Relaxed structures: K2WO3S

In K2WO3S, one S atom in 4 was replaced by P or Sb. All runs used one cell of 28 atoms, in which the atoms and the lattice relaxed.

K2WO3S (P-1), relaxed in r2SCAN+D3(BJ):
{"group": "P-1", "cell": {"a": 6.105, "b": 7.125, "c": 7.54, "alpha": 72.8, "beta": 89.99, "gamma": 64.63}, "sites": [["K", "2i", 0.0096, 0.981, 0.2968], ["K", "2i", 0.3277, 0.3444, 0.7637], ["O", "2i", 0.1284, 0.2709, 0.4305], ["O", "2i", 0.3992, 0.7293, 0.5694], ["O", "2i", 0.4505, 0.099, 0.1782], ["S", "2i", 0.1799, 0.6405, 0.0768], ["W", "2i", 0.3491, 0.3019, 0.2882]]}

P substituting for S in K2WO3S (P-1), 1 in 4, spin-polarized, relaxed in HSE06:
28
Lattice="6.576 -3.2302 0.0011 3.8447 2.954 7.2814 -2.5452 -6.3459 7.484" pbc="T T T"
K 5.965 -3.419 2.235
O 3.799 -1.711 2.97
O 3.662 -5.071 3.327
O 6.855 -1.504 4.169
O 0.168 -1.648 4.432
K 4.586 -3.124 5.162
W 6.59 -0.105 5.203
W 0.135 -3.178 5.307
K 2.211 -0.008 5.73
K 2.383 -6.273 5.814
O 5.011 -0.279 5.952
O 5.167 -6.623 6.117
S 8.226 -0.057 6.749
S 1.83 -3.187 6.782
P -0.336 -6.553 7.924
S 6.048 -3.395 7.986
O 2.698 -0.004 8.68
O 2.922 -6.328 8.817
K 5.634 -6.561 9.085
K 5.502 -0.346 9.081
W 7.724 -3.446 9.479
W 1.339 -6.532 9.565
K 3.29 -3.493 9.587
O 7.674 -4.983 10.343
O 0.994 -5.132 10.575
O 4.199 -1.55 11.452
O 4.117 -4.978 11.723
K 1.863 -3.222 12.484

P substituting for S in K2WO3S (P-1), 1 in 4, spin-polarized, relaxed in PBEsol:
28
Lattice="6.4813 -3.114 0.0961 3.8821 2.8201 7.1184 -2.5034 -6.3258 7.3906" pbc="T T T"
K 5.938 -3.324 2.26
O 3.777 -1.691 3.038
O 3.6 -4.892 3.368
O 6.847 -1.535 4.207
O 0.202 -1.692 4.303
W 0.138 -3.196 5.246
K 4.552 -3.073 5.161
W 6.508 -0.094 5.177
K 2.194 -0.078 5.551
K 2.346 -6.179 5.69
O 4.886 -0.283 5.845
O 5.049 -6.499 6.133
S 1.812 -3.176 6.738
S 8.083 0.029 6.795
P -0.222 -6.65 7.756
S 6.052 -3.379 7.862
O 2.802 -0.106 8.49
O 2.996 -6.353 8.74
K 5.658 -6.528 9.043
K 5.536 -0.399 9.035
W 1.377 -6.532 9.446
K 3.308 -3.553 9.425
W 7.712 -3.425 9.37
O 7.64 -4.948 10.285
O 0.994 -5.089 10.407
O 4.251 -1.744 11.265
O 4.114 -4.991 11.525
K 1.892 -3.295 12.312

P substituting for S in K2WO3S (P-1), 1 in 4, spin-polarized, relaxed in r2SCAN:
28
Lattice="6.5248 -3.1217 0.0752 3.9351 2.9327 7.1798 -2.5156 -6.2845 7.3261" pbc="T T T"
K 5.918 -3.266 2.238
O 3.747 -1.604 3.07
O 3.648 -4.846 3.278
O 6.864 -1.524 4.18
O 0.235 -1.692 4.252
K 4.61 -3.088 5.146
W 0.153 -3.179 5.213
W 6.613 -0.079 5.168
K 2.267 -0.049 5.537
K 2.378 -6.21 5.633
O 5.007 -0.177 5.887
O 5.107 -6.432 6.078
S 1.83 -3.158 6.707
S 8.222 -0.012 6.743
P -0.268 -6.443 7.767
S 6.114 -3.276 7.876
O 2.828 -0.049 8.52
O 2.985 -6.297 8.698
K 5.576 -0.252 9.039
K 5.659 -6.388 9.065
W 1.376 -6.405 9.429
K 3.337 -3.386 9.426
W 7.78 -3.301 9.38
O 7.681 -4.793 10.331
O 1.063 -4.952 10.392
O 4.292 -1.63 11.311
O 4.23 -4.93 11.465
K 1.969 -3.212 12.305

P substituting for S in K2WO3S (P-1), 1 in 4, spin-polarized, relaxed in r2SCAN+D3(BJ):
28
Lattice="6.4764 -3.0723 0.1063 3.9495 2.9044 7.1122 -2.4825 -6.2301 7.2367" pbc="T T T"
K 5.891 -3.208 2.233
O 3.708 -1.58 3.08
O 3.624 -4.762 3.257
O 0.262 -1.679 4.188
O 6.841 -1.514 4.165
K 4.591 -3.058 5.121
W 6.594 -0.065 5.145
W 0.169 -3.154 5.163
K 2.281 -0.058 5.461
K 2.378 -6.151 5.564
O 4.984 -0.145 5.854
O 5.069 -6.342 6.051
S 1.838 -3.132 6.661
S 8.193 0.001 6.727
P -0.242 -6.378 7.665
S 6.108 -3.229 7.794
O 2.868 -0.066 8.417
O 3.003 -6.256 8.61
K 5.648 -6.31 9.004
K 5.576 -0.235 8.968
W 1.39 -6.341 9.332
K 3.355 -3.344 9.328
W 7.767 -3.251 9.301
O 1.083 -4.882 10.285
O 7.655 -4.731 10.269
O 4.319 -1.639 11.202
O 4.261 -4.873 11.339
K 1.993 -3.191 12.188

Sb substituting for S in K2WO3S (P-1), 1 in 4, spin-polarized, relaxed in HSE06:
28
Lattice="6.5896 -3.2101 -0.0136 3.8457 2.9578 7.4843 -2.6066 -6.3924 7.7349" pbc="T T T"
K 5.885 -3.404 2.367
O 3.831 -1.673 3.142
O 3.641 -5.051 3.387
O 6.917 -1.564 4.332
O 0.147 -1.699 4.582
W 6.626 -0.119 5.291
K 4.61 -3.106 5.357
W 0.089 -3.206 5.491
K 2.33 -6.281 5.844
O 5.014 -0.272 5.971
K 2.219 -0.015 5.968
O 5.116 -6.57 6.262
S 8.228 -0.033 6.88
S 1.796 -3.193 6.961
Sb -0.489 -6.667 8.055
S 6.019 -3.349 8.249
O 2.664 -0.019 8.962
O 2.943 -6.412 9.223
K 5.625 -6.536 9.386
K 5.475 -0.364 9.587
W 7.698 -3.422 9.735
K 3.256 -3.527 9.869
W 1.357 -6.566 9.954
O 7.633 -4.963 10.593
O 0.988 -5.115 10.874
O 4.143 -1.591 11.85
O 4.145 -5.086 11.992
K 1.695 -3.221 12.714

Sb substituting for S in K2WO3S (P-1), 1 in 4, spin-polarized, relaxed in PBEsol:
28
Lattice="6.501 -3.1273 0.068 3.8722 2.852 7.3196 -2.5347 -6.3465 7.5911" pbc="T T T"
K 5.844 -3.317 2.365
O 3.751 -1.676 3.195
O 3.618 -4.904 3.384
O 6.882 -1.585 4.31
O 0.176 -1.705 4.457
W 6.562 -0.115 5.243
K 4.576 -3.081 5.317
W 0.105 -3.204 5.402
K 2.322 -6.186 5.669
K 2.204 -0.071 5.749
O 4.918 -0.268 5.871
O 5.019 -6.483 6.237
S 1.794 -3.171 6.888
S 8.117 -0.021 6.885
Sb -0.359 -6.664 7.87
S 6.036 -3.349 8.086
O 2.781 -0.087 8.729
O 3.019 -6.431 9.132
K 5.658 -6.494 9.319
K 5.509 -0.408 9.423
W 7.709 -3.404 9.577
K 3.292 -3.551 9.686
W 1.397 -6.537 9.82
O 7.633 -4.932 10.481
O 1.022 -5.056 10.718
O 4.202 -1.716 11.608
O 4.204 -5.057 11.76
K 1.748 -3.229 12.52

Sb substituting for S in K2WO3S (P-1), 1 in 4, spin-polarized, relaxed in r2SCAN:
28
Lattice="6.5495 -3.133 0.0665 3.9298 2.9213 7.3612 -2.5486 -6.3446 7.5609" pbc="T T T"
K 5.839 -3.288 2.359
O 3.759 -1.62 3.239
O 3.651 -4.891 3.346
O 6.927 -1.571 4.296
O 0.211 -1.719 4.409
K 4.642 -3.11 5.322
W 6.654 -0.109 5.251
W 0.124 -3.198 5.376
K 2.357 -6.229 5.647
K 2.281 -0.061 5.712
O 5.028 -0.225 5.92
O 5.088 -6.436 6.208
S 1.819 -3.162 6.86
S 8.241 -0.04 6.857
Sb -0.388 -6.566 7.905
S 6.107 -3.297 8.113
O 2.808 -0.064 8.763
O 3.022 -6.419 9.127
K 5.677 -6.426 9.388
K 5.553 -0.327 9.438
W 7.783 -3.339 9.604
K 3.321 -3.463 9.688
W 1.41 -6.488 9.833
O 7.685 -4.847 10.533
O 1.07 -5.002 10.729
O 4.252 -1.659 11.644
O 4.272 -5.04 11.751
K 1.838 -3.191 12.523

Sb substituting for S in K2WO3S (P-1), 1 in 4, spin-polarized, relaxed in r2SCAN+D3(BJ):
28
Lattice="6.5023 -3.0911 0.0944 3.9468 2.9093 7.2836 -2.5059 -6.2786 7.4369" pbc="T T T"
K 5.817 -3.221 2.35
O 3.721 -1.591 3.238
O 3.64 -4.802 3.299
O 0.246 -1.698 4.329
O 6.9 -1.556 4.28
W 6.633 -0.093 5.234
W 0.144 -3.171 5.302
K 4.618 -3.088 5.276
K 2.372 -6.174 5.562
K 2.291 -0.067 5.631
O 5.006 -0.2 5.902
O 5.055 -6.345 6.154
S 1.826 -3.143 6.796
S 8.218 -0.027 6.839
Sb -0.348 -6.462 7.77
S 6.112 -3.241 7.999
O 2.858 -0.064 8.627
O 3.052 -6.362 8.995
K 5.683 -6.332 9.28
K 5.562 -0.291 9.301
W 7.782 -3.273 9.492
K 3.354 -3.398 9.561
W 1.437 -6.406 9.696
O 7.668 -4.764 10.443
O 1.106 -4.914 10.585
O 4.283 -1.644 11.494
O 4.3 -4.967 11.602
K 1.87 -3.153 12.372
